Relaxed crystal structures

NdZr15O32 (P1), relaxed in PBE0:
{"group": "P1", "cell": {"a": 8.607, "b": 8.578, "c": 9.657, "alpha": 110.62, "beta": 108.43, "gamma": 105.12}, "sites": [["Nd", "1a", 0.1549, 0.902, 0.0271], ["Zr", "1a", 0.8368, 0.0958, 0.9548], ["Zr", "1a", 0.3757, 0.883, 0.713], ["Zr", "1a", 0.6166, 0.1235, 0.2937], ["Zr", "1a", 0.6637, 0.9043, 0.5306], ["Zr", "1a", 0.3316, 0.0932, 0.4665], ["Zr", "1a", 0.8723, 0.8783, 0.2236], ["Zr", "1a", 0.1283, 0.1152, 0.7769], ["Zr", "1a", 0.6664, 0.4076, 0.0332], ["Zr", "1a", 0.3372, 0.5867, 0.967], ["Zr", "1a", 0.8742, 0.3803, 0.7158], ["Zr", "1a", 0.1273, 0.6157, 0.2858], ["Zr", "1a", 0.1676, 0.4097, 0.5345], ["Zr", "1a", 0.8332, 0.5909, 0.4681], ["Zr", "1a", 0.3748, 0.3849, 0.217], ["Zr", "1a", 0.6245, 0.618, 0.7843], ["O", "1a", 0.6316, 0.3476, 0.2379], ["O", "1a", 0.3708, 0.6539, 0.7628], ["O", "1a", 0.6125, 0.6422, 0.0136], ["O", "1a", 0.3922, 0.3563, 0.989], ["O", "1a", 0.437, 0.8735, 0.1064], ["O", "1a", 0.5929, 0.13, 0.8912], ["O", "1a", 0.7688, 0.0772, 0.1559], ["O", "1a", 0.2452, 0.9533, 0.8448], ["O", "1a", 0.1383, 0.3389, 0.7287], ["O", "1a", 0.8618, 0.6477, 0.2637], ["O", "1a", 0.1095, 0.6424, 0.5106], ["O", "1a", 0.8867, 0.3542, 0.4884], ["O", "1a", 0.9112, 0.8688, 0.6063], ["O", "1a", 0.0824, 0.1326, 0.3843], ["O", "1a", 0.2631, 0.0549, 0.6362], ["O", "1a", 0.7418, 0.9513, 0.3628], ["O", "1a", 0.125, 0.8463, 0.2496], ["O", "1a", 0.8642, 0.1504, 0.7582], ["O", "1a", 0.1085, 0.1593, 0.0063], ["O", "1a", 0.8629, 0.8659, 0.9942], ["O", "1a", 0.9118, 0.3689, 0.1086], ["O", "1a", 0.0928, 0.605, 0.8868], ["O", "1a", 0.2707, 0.5633, 0.1492], ["O", "1a", 0.74, 0.4484, 0.8595], ["O", "1a", 0.6341, 0.8468, 0.7315], ["O", "1a", 0.3768, 0.1656, 0.2774], ["O", "1a", 0.6066, 0.1429, 0.5141], ["O", "1a", 0.3895, 0.8524, 0.4856], ["O", "1a", 0.4105, 0.3708, 0.6074], ["O", "1a", 0.5902, 0.6288, 0.3941], ["O", "1a", 0.7706, 0.562, 0.651], ["O", "1a", 0.24, 0.4473, 0.3585]]}

PbZr15O32 (P1), relaxed in PBE0:
{"group": "P1", "cell": {"a": 8.557, "b": 8.571, "c": 9.546, "alpha": 110.8, "beta": 107.9, "gamma": 105.16}, "sites": [["Pb", "1a", 0.1638, 0.9019, 0.0324], ["Zr", "1a", 0.834, 0.0942, 0.9676], ["Zr", "1a", 0.3764, 0.8833, 0.7183], ["Zr", "1a", 0.6254, 0.1172, 0.2828], ["Zr", "1a", 0.6646, 0.9067, 0.5323], ["Zr", "1a", 0.3341, 0.0921, 0.4697], ["Zr", "1a", 0.876, 0.8848, 0.2206], ["Zr", "1a", 0.1217, 0.1163, 0.7813], ["Zr", "1a", 0.6671, 0.4095, 0.0332], ["Zr", "1a", 0.3367, 0.5876, 0.9667], ["Zr", "1a", 0.8726, 0.3798, 0.7144], ["Zr", "1a", 0.1252, 0.6158, 0.2844], ["Zr", "1a", 0.1664, 0.4088, 0.5336], ["Zr", "1a", 0.8334, 0.5913, 0.4671], ["Zr", "1a", 0.3745, 0.3827, 0.2161], ["Zr", "1a", 0.6245, 0.6163, 0.7821], ["O", "1a", 0.6325, 0.3469, 0.2379], ["O", "1a", 0.3672, 0.6517, 0.7624], ["O", "1a", 0.6123, 0.6466, 0.0126], ["O", "1a", 0.3919, 0.3559, 0.9881], ["O", "1a", 0.4176, 0.8669, 0.1091], ["O", "1a", 0.5894, 0.1314, 0.8923], ["O", "1a", 0.7635, 0.0539, 0.143], ["O", "1a", 0.2396, 0.9513, 0.8568], ["O", "1a", 0.1338, 0.3457, 0.7368], ["O", "1a", 0.865, 0.6521, 0.2636], ["O", "1a", 0.1099, 0.6453, 0.513], ["O", "1a", 0.8896, 0.3533, 0.4869], ["O", "1a", 0.9101, 0.8688, 0.6074], ["O", "1a", 0.0894, 0.1308, 0.3942], ["O", "1a", 0.2622, 0.053, 0.6429], ["O", "1a", 0.7398, 0.9482, 0.36], ["O", "1a", 0.1314, 0.8461, 0.2423], ["O", "1a", 0.8633, 0.1509, 0.7594], ["O", "1a", 0.1075, 0.1549, 0.0106], ["O", "1a", 0.8898, 0.8569, 0.9892], ["O", "1a", 0.9111, 0.3713, 0.1084], ["O", "1a", 0.0894, 0.6207, 0.8869], ["O", "1a", 0.2639, 0.5554, 0.1442], ["O", "1a", 0.7379, 0.4464, 0.8573], ["O", "1a", 0.634, 0.8479, 0.7389], ["O", "1a", 0.3661, 0.1532, 0.2638], ["O", "1a", 0.608, 0.1452, 0.5108], ["O", "1a", 0.3908, 0.8541, 0.4894], ["O", "1a", 0.4118, 0.3699, 0.6083], ["O", "1a", 0.5881, 0.6294, 0.3927], ["O", "1a", 0.7627, 0.5539, 0.6429], ["O", "1a", 0.238, 0.446, 0.3584]]}

Zr15O29(TeO3) (P1), relaxed in PBE0:
{"group": "P1", "cell": {"a": 8.561, "b": 8.582, "c": 9.549, "alpha": 110.72, "beta": 107.87, "gamma": 105.16}, "sites": [["Te", "1a", 0.1813, 0.8906, 0.0236], ["Zr", "1a", 0.8338, 0.0907, 0.9676], ["Zr", "1a", 0.3797, 0.8821, 0.7135], ["Zr", "1a", 0.6325, 0.1275, 0.2911], ["Zr", "1a", 0.6643, 0.9055, 0.5299], ["Zr", "1a", 0.3317, 0.092, 0.4683], ["Zr", "1a", 0.875, 0.8849, 0.2158], ["Zr", "1a", 0.1204, 0.1173, 0.7834], ["Zr", "1a", 0.6684, 0.408, 0.0346], ["Zr", "1a", 0.3379, 0.5785, 0.9643], ["Zr", "1a", 0.8681, 0.3772, 0.7143], ["Zr", "1a", 0.123, 0.616, 0.2831], ["Zr", "1a", 0.1682, 0.4087, 0.5332], ["Zr", "1a", 0.8333, 0.5932, 0.4667], ["Zr", "1a", 0.3731, 0.3796, 0.2161], ["Zr", "1a", 0.626, 0.6204, 0.7842], ["O", "1a", 0.6367, 0.3504, 0.2373], ["O", "1a", 0.3683, 0.6532, 0.7635], ["O", "1a", 0.6067, 0.6402, 0.0131], ["O", "1a", 0.3898, 0.3499, 0.9864], ["O", "1a", 0.4096, 0.8696, 0.1025], ["O", "1a", 0.5891, 0.1289, 0.8927], ["O", "1a", 0.7676, 0.0668, 0.152], ["O", "1a", 0.2396, 0.9445, 0.8595], ["O", "1a", 0.1328, 0.3462, 0.7398], ["O", "1a", 0.864, 0.6518, 0.2625], ["O", "1a", 0.1104, 0.6456, 0.5128], ["O", "1a", 0.8898, 0.3547, 0.4895], ["O", "1a", 0.9112, 0.8695, 0.6074], ["O", "1a", 0.0883, 0.1312, 0.3951], ["O", "1a", 0.2641, 0.0529, 0.6465], ["O", "1a", 0.7312, 0.9433, 0.3529], ["O", "1a", 0.1311, 0.8466, 0.2475], ["O", "1a", 0.8621, 0.1491, 0.7573], ["O", "1a", 0.1074, 0.1642, 0.0103], ["O", "1a", 0.8638, 0.8527, 0.9846], ["O", "1a", 0.9118, 0.3715, 0.1076], ["O", "1a", 0.0956, 0.6277, 0.8852], ["O", "1a", 0.2665, 0.5602, 0.144], ["O", "1a", 0.7428, 0.4508, 0.8606], ["O", "1a", 0.6302, 0.8467, 0.7324], ["O", "1a", 0.3822, 0.1635, 0.2743], ["O", "1a", 0.6123, 0.1478, 0.5168], ["O", "1a", 0.3911, 0.855, 0.4876], ["O", "1a", 0.4091, 0.3689, 0.6118], ["O", "1a", 0.5878, 0.6284, 0.3919], ["O", "1a", 0.7618, 0.5533, 0.6427], ["O", "1a", 0.2389, 0.4468, 0.359]]}

ThZr15O32 (P1), relaxed in PBE0:
{"group": "P1", "cell": {"a": 8.617, "b": 8.599, "c": 9.614, "alpha": 110.7, "beta": 108.07, "gamma": 105.3}, "sites": [["Th", "1a", 0.1555, 0.8974, 0.0256], ["Zr", "1a", 0.8297, 0.0947, 0.9687], ["Zr", "1a", 0.3773, 0.8832, 0.713], ["Zr", "1a", 0.6256, 0.1189, 0.2843], ["Zr", "1a", 0.6651, 0.9071, 0.5339], ["Zr", "1a", 0.3349, 0.0945, 0.4694], ["Zr", "1a", 0.8708, 0.8864, 0.2232], ["Zr", "1a", 0.1237, 0.1161, 0.7771], ["Zr", "1a", 0.6673, 0.4104, 0.0337], ["Zr", "1a", 0.3373, 0.5825, 0.9664], ["Zr", "1a", 0.8686, 0.3746, 0.7122], ["Zr", "1a", 0.1246, 0.615, 0.2845], ["Zr", "1a", 0.1659, 0.4079, 0.533], ["Zr", "1a", 0.8335, 0.5912, 0.4675], ["Zr", "1a", 0.3765, 0.3871, 0.2194], ["Zr", "1a", 0.6227, 0.6168, 0.7825], ["O", "1a", 0.6351, 0.3499, 0.2386], ["O", "1a", 0.3669, 0.6517, 0.7609], ["O", "1a", 0.609, 0.6408, 0.0111], ["O", "1a", 0.3907, 0.3541, 0.9899], ["O", "1a", 0.424, 0.8657, 0.1064], ["O", "1a", 0.5898, 0.1312, 0.8927], ["O", "1a", 0.7686, 0.0673, 0.1524], ["O", "1a", 0.2404, 0.9497, 0.8447], ["O", "1a", 0.1383, 0.3385, 0.7299], ["O", "1a", 0.8621, 0.6516, 0.2632], ["O", "1a", 0.109, 0.6435, 0.5101], ["O", "1a", 0.8889, 0.3557, 0.4904], ["O", "1a", 0.9113, 0.8699, 0.6059], ["O", "1a", 0.0894, 0.1311, 0.3902], ["O", "1a", 0.2659, 0.0565, 0.6401], ["O", "1a", 0.7392, 0.9493, 0.362], ["O", "1a", 0.129, 0.8472, 0.2479], ["O", "1a", 0.8633, 0.1503, 0.7578], ["O", "1a", 0.1044, 0.1537, 0.0067], ["O", "1a", 0.8686, 0.8565, 0.9907], ["O", "1a", 0.9111, 0.3738, 0.1051], ["O", "1a", 0.0908, 0.6032, 0.8876], ["O", "1a", 0.2702, 0.5606, 0.1492], ["O", "1a", 0.7351, 0.4454, 0.8551], ["O", "1a", 0.6335, 0.8492, 0.7369], ["O", "1a", 0.3762, 0.1617, 0.2706], ["O", "1a", 0.6081, 0.1437, 0.5114], ["O", "1a", 0.3912, 0.8534, 0.4876], ["O", "1a", 0.4115, 0.3715, 0.6049], ["O", "1a", 0.5897, 0.6291, 0.3974], ["O", "1a", 0.7739, 0.5654, 0.6532], ["O", "1a", 0.2352, 0.4442, 0.3558]]}

Zr15O29(TeO3) (P1), relaxed in r2SCAN:
{"group": "P1", "cell": {"a": 8.59, "b": 8.613, "c": 9.57, "alpha": 110.84, "beta": 107.89, "gamma": 105.07}, "sites": [["Te", "1a", 0.1807, 0.8915, 0.0239], ["Zr", "1a", 0.8339, 0.0907, 0.9671], ["Zr", "1a", 0.3796, 0.8821, 0.7133], ["Zr", "1a", 0.6317, 0.1276, 0.2905], ["Zr", "1a", 0.6639, 0.9061, 0.5296], ["Zr", "1a", 0.332, 0.0921, 0.4682], ["Zr", "1a", 0.8752, 0.8847, 0.2153], ["Zr", "1a", 0.1201, 0.1176, 0.7832], ["Zr", "1a", 0.6681, 0.4087, 0.0342], ["Zr", "1a", 0.3378, 0.5787, 0.9638], ["Zr", "1a", 0.8685, 0.3773, 0.7141], ["Zr", "1a", 0.1228, 0.6164, 0.2829], ["Zr", "1a", 0.1677, 0.4093, 0.5331], ["Zr", "1a", 0.8335, 0.593, 0.4664], ["Zr", "1a", 0.3735, 0.3799, 0.2157], ["Zr", "1a", 0.6255, 0.6207, 0.7837], ["O", "1a", 0.6361, 0.3497, 0.236], ["O", "1a", 0.3685, 0.6543, 0.7641], ["O", "1a", 0.6071, 0.6417, 0.0139], ["O", "1a", 0.3897, 0.3498, 0.9851], ["O", "1a", 0.4097, 0.8692, 0.1042], ["O", "1a", 0.5891, 0.1302, 0.89], ["O", "1a", 0.764, 0.0643, 0.1489], ["O", "1a", 0.2427, 0.9477, 0.8614], ["O", "1a", 0.1321, 0.3456, 0.7384], ["O", "1a", 0.8645, 0.653, 0.2632], ["O", "1a", 0.1103, 0.6464, 0.5136], ["O", "1a", 0.8897, 0.3544, 0.4882], ["O", "1a", 0.9109, 0.8688, 0.6094], ["O", "1a", 0.0882, 0.1321, 0.3925], ["O", "1a", 0.2611, 0.0512, 0.644], ["O", "1a", 0.7342, 0.9458, 0.3549], ["O", "1a", 0.1307, 0.8459, 0.2456], ["O", "1a", 0.8623, 0.1502, 0.758], ["O", "1a", 0.1075, 0.1653, 0.0114], ["O", "1a", 0.865, 0.8525, 0.9837], ["O", "1a", 0.9117, 0.3709, 0.1095], ["O", "1a", 0.0952, 0.6283, 0.8825], ["O", "1a", 0.2638, 0.5589, 0.1419], ["O", "1a", 0.7458, 0.4534, 0.8626], ["O", "1a", 0.6299, 0.846, 0.7314], ["O", "1a", 0.3821, 0.1649, 0.2753], ["O", "1a", 0.612, 0.1484, 0.5173], ["O", "1a", 0.3907, 0.8547, 0.4864], ["O", "1a", 0.4091, 0.3684, 0.614], ["O", "1a", 0.5877, 0.6295, 0.3895], ["O", "1a", 0.7584, 0.551, 0.6399], ["O", "1a", 0.2419, 0.4493, 0.3609]]}

Zr15PoO32 (P1), relaxed in r2SCAN:
{"group": "P1", "cell": {"a": 8.604, "b": 8.611, "c": 9.591, "alpha": 110.87, "beta": 108.05, "gamma": 104.94}, "sites": [["Po", "1a", 0.1687, 0.9002, 0.03], ["Zr", "1a", 0.8322, 0.0918, 0.9671], ["Zr", "1a", 0.3779, 0.8821, 0.714], ["Zr", "1a", 0.6285, 0.1228, 0.2872], ["Zr", "1a", 0.6646, 0.9074, 0.5322], ["Zr", "1a", 0.3339, 0.0928, 0.4695], ["Zr", "1a", 0.8736, 0.8846, 0.2185], ["Zr", "1a", 0.1217, 0.1167, 0.7809], ["Zr", "1a", 0.6672, 0.4094, 0.0336], ["Zr", "1a", 0.3363, 0.5826, 0.9647], ["Zr", "1a", 0.8701, 0.377, 0.7136], ["Zr", "1a", 0.1233, 0.6153, 0.2838], ["Zr", "1a", 0.1665, 0.4087, 0.5332], ["Zr", "1a", 0.8334, 0.5916, 0.4668], ["Zr", "1a", 0.3756, 0.3841, 0.217], ["Zr", "1a", 0.624, 0.6183, 0.783], ["O", "1a", 0.6346, 0.3485, 0.236], ["O", "1a", 0.3682, 0.6536, 0.7634], ["O", "1a", 0.6085, 0.6433, 0.0136], ["O", "1a", 0.3901, 0.3527, 0.9863], ["O", "1a", 0.4164, 0.867, 0.1105], ["O", "1a", 0.5896, 0.1317, 0.8881], ["O", "1a", 0.7608, 0.059, 0.1452], ["O", "1a", 0.2459, 0.9533, 0.8569], ["O", "1a", 0.1335, 0.3424, 0.7343], ["O", "1a", 0.8647, 0.6529, 0.2638], ["O", "1a", 0.1096, 0.6452, 0.5131], ["O", "1a", 0.8892, 0.3537, 0.4872], ["O", "1a", 0.9107, 0.8679, 0.6106], ["O", "1a", 0.0891, 0.1323, 0.3885], ["O", "1a", 0.2585, 0.0504, 0.6392], ["O", "1a", 0.7418, 0.9508, 0.3616], ["O", "1a", 0.13, 0.8456, 0.2446], ["O", "1a", 0.8641, 0.1513, 0.7599], ["O", "1a", 0.1074, 0.1584, 0.0114], ["O", "1a", 0.8718, 0.8528, 0.9855], ["O", "1a", 0.9111, 0.3701, 0.1102], ["O", "1a", 0.0914, 0.6192, 0.8806], ["O", "1a", 0.2612, 0.5555, 0.1415], ["O", "1a", 0.7439, 0.4517, 0.8614], ["O", "1a", 0.6314, 0.8465, 0.7339], ["O", "1a", 0.3791, 0.1647, 0.2744], ["O", "1a", 0.6101, 0.1459, 0.5151], ["O", "1a", 0.3905, 0.8536, 0.4865], ["O", "1a", 0.4099, 0.3684, 0.613], ["O", "1a", 0.5887, 0.6311, 0.3896], ["O", "1a", 0.7582, 0.5513, 0.6402], ["O", "1a", 0.2427, 0.45, 0.3615]]}

NdZr15O32 (P1), relaxed in PBEsol:
{"group": "P1", "cell": {"a": 8.572, "b": 8.554, "c": 9.609, "alpha": 110.55, "beta": 108.52, "gamma": 104.73}, "sites": [["Nd", "1a", 0.1577, 0.9034, 0.0295], ["Zr", "1a", 0.8319, 0.092, 0.9652], ["Zr", "1a", 0.3763, 0.8824, 0.7115], ["Zr", "1a", 0.624, 0.1193, 0.2858], ["Zr", "1a", 0.6654, 0.9081, 0.5341], ["Zr", "1a", 0.3342, 0.0913, 0.4648], ["Zr", "1a", 0.8724, 0.884, 0.2188], ["Zr", "1a", 0.125, 0.1163, 0.7797], ["Zr", "1a", 0.6666, 0.4114, 0.0342], ["Zr", "1a", 0.335, 0.5843, 0.9646], ["Zr", "1a", 0.8727, 0.3752, 0.7115], ["Zr", "1a", 0.1235, 0.6176, 0.286], ["Zr", "1a", 0.1666, 0.4099, 0.5346], ["Zr", "1a", 0.8316, 0.5881, 0.4646], ["Zr", "1a", 0.3745, 0.3819, 0.2153], ["Zr", "1a", 0.6238, 0.6184, 0.784], ["O", "1a", 0.6316, 0.3472, 0.2333], ["O", "1a", 0.37, 0.6536, 0.7636], ["O", "1a", 0.6112, 0.6414, 0.0131], ["O", "1a", 0.3888, 0.3544, 0.9862], ["O", "1a", 0.4308, 0.8634, 0.1145], ["O", "1a", 0.5906, 0.1339, 0.8861], ["O", "1a", 0.7631, 0.0655, 0.1476], ["O", "1a", 0.2541, 0.9603, 0.8522], ["O", "1a", 0.1343, 0.3354, 0.7254], ["O", "1a", 0.8629, 0.6511, 0.265], ["O", "1a", 0.1103, 0.6449, 0.5131], ["O", "1a", 0.8877, 0.3546, 0.4859], ["O", "1a", 0.9119, 0.8655, 0.6115], ["O", "1a", 0.088, 0.1351, 0.384], ["O", "1a", 0.2561, 0.0507, 0.6324], ["O", "1a", 0.7497, 0.9543, 0.3676], ["O", "1a", 0.1251, 0.8467, 0.2483], ["O", "1a", 0.8659, 0.1506, 0.7603], ["O", "1a", 0.1075, 0.1599, 0.0112], ["O", "1a", 0.8654, 0.8553, 0.9866], ["O", "1a", 0.912, 0.3711, 0.1099], ["O", "1a", 0.0903, 0.6063, 0.8774], ["O", "1a", 0.2611, 0.5577, 0.1435], ["O", "1a", 0.7438, 0.4491, 0.86], ["O", "1a", 0.6317, 0.8472, 0.7325], ["O", "1a", 0.3812, 0.1671, 0.2777], ["O", "1a", 0.61, 0.1422, 0.5135], ["O", "1a", 0.3895, 0.8524, 0.4836], ["O", "1a", 0.4115, 0.368, 0.611], ["O", "1a", 0.5877, 0.6309, 0.3896], ["O", "1a", 0.7597, 0.5539, 0.6418], ["O", "1a", 0.2435, 0.4497, 0.3614]]}

LaZr15O32 (P1), relaxed in PBE0:
{"group": "P1", "cell": {"a": 8.628, "b": 8.595, "c": 9.67, "alpha": 110.63, "beta": 108.34, "gamma": 105.36}, "sites": [["La", "1a", 0.1483, 0.8941, 0.0211], ["Zr", "1a", 0.8362, 0.097, 0.9557], ["Zr", "1a", 0.3764, 0.8829, 0.7132], ["Zr", "1a", 0.6146, 0.1214, 0.2921], ["Zr", "1a", 0.6628, 0.9027, 0.5307], ["Zr", "1a", 0.3312, 0.093, 0.4668], ["Zr", "1a", 0.8718, 0.879, 0.2264], ["Zr", "1a", 0.1281, 0.1148, 0.7759], ["Zr", "1a", 0.6663, 0.4076, 0.0337], ["Zr", "1a", 0.3384, 0.584, 0.9686], ["Zr", "1a", 0.8713, 0.3777, 0.7148], ["Zr", "1a", 0.1277, 0.6148, 0.2865], ["Zr", "1a", 0.1676, 0.4092, 0.5352], ["Zr", "1a", 0.8332, 0.5904, 0.4688], ["Zr", "1a", 0.3745, 0.3837, 0.2181], ["Zr", "1a", 0.6235, 0.6177, 0.7846], ["O", "1a", 0.6319, 0.3472, 0.2391], ["O", "1a", 0.3702, 0.6532, 0.7627], ["O", "1a", 0.6118, 0.6395, 0.013], ["O", "1a", 0.3923, 0.3552, 0.9909], ["O", "1a", 0.4378, 0.8718, 0.1037], ["O", "1a", 0.5928, 0.1291, 0.8939], ["O", "1a", 0.7738, 0.0825, 0.1609], ["O", "1a", 0.2425, 0.9511, 0.8416], ["O", "1a", 0.1409, 0.3375, 0.7283], ["O", "1a", 0.8595, 0.6468, 0.2643], ["O", "1a", 0.1091, 0.6414, 0.5102], ["O", "1a", 0.886, 0.3541, 0.4899], ["O", "1a", 0.9113, 0.8695, 0.6037], ["O", "1a", 0.0828, 0.1315, 0.388], ["O", "1a", 0.2681, 0.0581, 0.6393], ["O", "1a", 0.7379, 0.9485, 0.3613], ["O", "1a", 0.1236, 0.8456, 0.2525], ["O", "1a", 0.8621, 0.1489, 0.7567], ["O", "1a", 0.1065, 0.1598, 0.0043], ["O", "1a", 0.8577, 0.8681, 0.997], ["O", "1a", 0.9118, 0.3712, 0.1062], ["O", "1a", 0.0924, 0.596, 0.8917], ["O", "1a", 0.2765, 0.566, 0.1543], ["O", "1a", 0.7356, 0.4453, 0.8568], ["O", "1a", 0.6344, 0.8471, 0.7321], ["O", "1a", 0.3758, 0.1636, 0.2765], ["O", "1a", 0.6052, 0.1418, 0.513], ["O", "1a", 0.3897, 0.8515, 0.4866], ["O", "1a", 0.4112, 0.3721, 0.6047], ["O", "1a", 0.59, 0.6262, 0.3987], ["O", "1a", 0.7792, 0.5693, 0.6589], ["O", "1a", 0.2357, 0.4431, 0.3562]]}

CeZr15O32 (P1), relaxed in PBE0:
{"group": "P1", "cell": {"a": 8.581, "b": 8.574, "c": 9.582, "alpha": 110.69, "beta": 108.06, "gamma": 105.14}, "sites": [["Ce", "1a", 0.1609, 0.9007, 0.0284], ["Zr", "1a", 0.8317, 0.0931, 0.9678], ["Zr", "1a", 0.3771, 0.8831, 0.7142], ["Zr", "1a", 0.6258, 0.1188, 0.2842], ["Zr", "1a", 0.6656, 0.9071, 0.5332], ["Zr", "1a", 0.3344, 0.0934, 0.4686], ["Zr", "1a", 0.8731, 0.8854, 0.2206], ["Zr", "1a", 0.1237, 0.1164, 0.7796], ["Zr", "1a", 0.6673, 0.4095, 0.0332], ["Zr", "1a", 0.3364, 0.5855, 0.9661], ["Zr", "1a", 0.8709, 0.3767, 0.7131], ["Zr", "1a", 0.1244, 0.6154, 0.2838], ["Zr", "1a", 0.1664, 0.4083, 0.5329], ["Zr", "1a", 0.8335, 0.5911, 0.4669], ["Zr", "1a", 0.3759, 0.3849, 0.2177], ["Zr", "1a", 0.6237, 0.6166, 0.7825], ["O", "1a", 0.6344, 0.3487, 0.2373], ["O", "1a", 0.367, 0.652, 0.7616], ["O", "1a", 0.6099, 0.6428, 0.0117], ["O", "1a", 0.3905, 0.3541, 0.9881], ["O", "1a", 0.4207, 0.8671, 0.1067], ["O", "1a", 0.5895, 0.1306, 0.8922], ["O", "1a", 0.7662, 0.062, 0.1484], ["O", "1a", 0.2399, 0.9487, 0.8501], ["O", "1a", 0.135, 0.3421, 0.733], ["O", "1a", 0.8641, 0.6516, 0.2627], ["O", "1a", 0.1097, 0.6445, 0.5112], ["O", "1a", 0.8893, 0.3547, 0.4885], ["O", "1a", 0.9115, 0.8693, 0.607], ["O", "1a", 0.0894, 0.1314, 0.3913], ["O", "1a", 0.2641, 0.0551, 0.6411], ["O", "1a", 0.7395, 0.9484, 0.3606], ["O", "1a", 0.1302, 0.8476, 0.245], ["O", "1a", 0.8644, 0.1506, 0.7595], ["O", "1a", 0.1073, 0.1532, 0.0095], ["O", "1a", 0.8763, 0.8555, 0.9889], ["O", "1a", 0.9115, 0.3719, 0.1063], ["O", "1a", 0.0904, 0.6146, 0.8883], ["O", "1a", 0.2668, 0.5582, 0.1459], ["O", "1a", 0.7374, 0.446, 0.8564], ["O", "1a", 0.6332, 0.848, 0.7365], ["O", "1a", 0.3747, 0.1598, 0.2696], ["O", "1a", 0.6096, 0.1446, 0.5124], ["O", "1a", 0.3908, 0.8537, 0.4873], ["O", "1a", 0.4113, 0.3705, 0.6071], ["O", "1a", 0.5892, 0.6295, 0.3944], ["O", "1a", 0.7673, 0.5585, 0.647], ["O", "1a", 0.2372, 0.4455, 0.3569]]}

Zr15SbO32 (P1), relaxed in PBE0:
{"group": "P1", "cell": {"a": 8.544, "b": 8.577, "c": 9.529, "alpha": 110.79, "beta": 107.76, "gamma": 105.25}, "sites": [["Sb", "1a", 0.1732, 0.8939, 0.0318], ["Zr", "1a", 0.8349, 0.0928, 0.9668], ["Zr", "1a", 0.3766, 0.8835, 0.7178], ["Zr", "1a", 0.6275, 0.1208, 0.285], ["Zr", "1a", 0.6635, 0.9054, 0.5301], ["Zr", "1a", 0.3334, 0.0925, 0.4693], ["Zr", "1a", 0.8756, 0.8846, 0.2166], ["Zr", "1a", 0.1207, 0.1163, 0.7832], ["Zr", "1a", 0.668, 0.409, 0.0335], ["Zr", "1a", 0.3369, 0.5841, 0.9656], ["Zr", "1a", 0.8711, 0.3789, 0.7143], ["Zr", "1a", 0.125, 0.6158, 0.2837], ["Zr", "1a", 0.1668, 0.4086, 0.5332], ["Zr", "1a", 0.8332, 0.5924, 0.4668], ["Zr", "1a", 0.3729, 0.38, 0.2146], ["Zr", "1a", 0.6256, 0.6188, 0.7828], ["O", "1a", 0.6346, 0.3485, 0.2374], ["O", "1a", 0.3666, 0.652, 0.7628], ["O", "1a", 0.6104, 0.6454, 0.0125], ["O", "1a", 0.3916, 0.3541, 0.9869], ["O", "1a", 0.4109, 0.8679, 0.1055], ["O", "1a", 0.5889, 0.1306, 0.8928], ["O", "1a", 0.7643, 0.0575, 0.1449], ["O", "1a", 0.2369, 0.9476, 0.8601], ["O", "1a", 0.1328, 0.3466, 0.7385], ["O", "1a", 0.8668, 0.6537, 0.2628], ["O", "1a", 0.1099, 0.6454, 0.5132], ["O", "1a", 0.8895, 0.3529, 0.4871], ["O", "1a", 0.9098, 0.8693, 0.6066], ["O", "1a", 0.089, 0.1298, 0.3942], ["O", "1a", 0.2632, 0.0534, 0.6451], ["O", "1a", 0.7346, 0.9449, 0.355], ["O", "1a", 0.1338, 0.8459, 0.2389], ["O", "1a", 0.8612, 0.1495, 0.7572], ["O", "1a", 0.1076, 0.1644, 0.0113], ["O", "1a", 0.8831, 0.855, 0.9859], ["O", "1a", 0.9114, 0.3715, 0.1081], ["O", "1a", 0.0909, 0.6251, 0.89], ["O", "1a", 0.2669, 0.559, 0.1454], ["O", "1a", 0.739, 0.4476, 0.8578], ["O", "1a", 0.6317, 0.8472, 0.7363], ["O", "1a", 0.3708, 0.1547, 0.2649], ["O", "1a", 0.6092, 0.1464, 0.5123], ["O", "1a", 0.3899, 0.8547, 0.4888], ["O", "1a", 0.4109, 0.3698, 0.6093], ["O", "1a", 0.5877, 0.6285, 0.3921], ["O", "1a", 0.7628, 0.5534, 0.6425], ["O", "1a", 0.2377, 0.4459, 0.3581]]}
